Relaxed structures: In0.8125Ga0.1875As/GaAs0.5625Sb0.4375 on InP(001)

Each layer is strained to the substrate's lattice, and an alloy is one quasirandom cell.

A superlattice of the two layers (As39Ga29In19Sb9), relaxed in r2SCAN:
96
Lattice="8.3226 0 0 0 8.3226 0 0 0 35.8536" pbc="T T T"
In 8.316 4.175 0.722
In 8.283 8.305 0.725
In 4.192 0.066 0.755
Ga 4.163 4.12 0.778
As 2.164 4.146 2.187
As 2.078 0.013 2.269
As 6.157 4.236 2.252
As 6.232 8.229 2.382
In 2.105 2.109 3.818
In 6.223 2.112 3.814
In 2.113 6.212 3.788
Ga 6.195 6.192 3.792
As 8.221 6.223 5.215
As 0.002 2.081 5.344
As 4.248 6.145 5.334
As 4.164 2.172 5.427
Ga 4.179 4.177 6.848
In 8.31 4.187 6.861
In 4.176 8.299 6.86
In 8.302 8.283 6.865
As 2.186 4.178 8.311
As 6.14 4.165 8.333
As 2.091 8.313 8.433
As 6.227 8.32 8.457
In 2.128 2.124 9.974
In 6.203 2.122 9.973
In 2.127 6.204 9.972
In 6.199 6.203 9.971
As 8.314 2.094 11.506
As 8.321 6.223 11.481
As 4.18 2.179 11.642
As 4.167 6.149 11.613
Ga 4.19 4.185 13.091
In 8.291 4.174 13.084
In 4.178 8.306 13.105
In 8.299 8.303 13.066
As 2.178 4.169 14.493
As 6.145 4.255 14.625
As 2.068 8.321 14.627
As 6.247 8.214 14.712
In 2.118 2.133 16.119
In 6.212 2.094 16.139
In 2.091 6.194 16.137
Ga 6.224 6.214 16.163
As 8.238 6.198 17.627
As 0.012 2.119 17.666
As 4.239 6.219 17.66
As 4.155 2.094 17.755
Ga 0.056 0.005 18.951
Ga 4.099 8.296 19.03
Ga 4.184 4.179 19.107
Ga 8.301 4.152 19.068
As 2.064 4.17 20.426
As 2.053 8.311 20.406
Sb 6.267 0.001 20.504
As 6.262 4.145 20.517
Ga 2.072 2.084 21.814
Ga 2.01 6.239 21.788
Ga 6.345 6.143 21.95
Ga 6.248 2.161 21.995
As 0.06 2.097 23.29
As 4.099 2.098 23.292
As 0.072 6.226 23.31
Sb 4.121 6.231 23.351
Ga 0.094 0.009 24.671
Ga 0.111 4.153 24.691
Ga 4.057 0.124 24.777
Ga 4.042 4.043 24.801
As 2.042 0.037 26.2
Sb 6.27 0.045 26.21
As 2.039 4.125 26.21
Sb 6.273 4.122 26.216
Ga 2.07 6.231 27.537
Ga 1.983 2.093 27.644
Ga 6.24 6.249 27.727
Ga 6.368 2.079 27.843
As 0.073 2.093 29.22
Sb 4.118 2.094 29.207
Sb 0.054 6.242 29.216
Sb 4.096 6.229 29.21
Ga 0.116 0.116 30.681
Ga 0.037 4.058 30.717
Ga 4.026 0.008 30.755
Ga 4.134 4.153 30.822
Sb 6.248 0.035 32.146
As 6.28 4.118 32.12
As 2.055 0.048 32.217
As 2.048 4.125 32.183
Ga 6.35 6.132 33.534
Ga 1.986 6.23 33.509
Ga 2.089 2.111 33.663
Ga 6.224 2.184 33.666
As 8.305 2.09 35.004
As 0.009 6.23 34.959
Sb 4.164 6.15 34.988
As 4.173 2.2 35.082
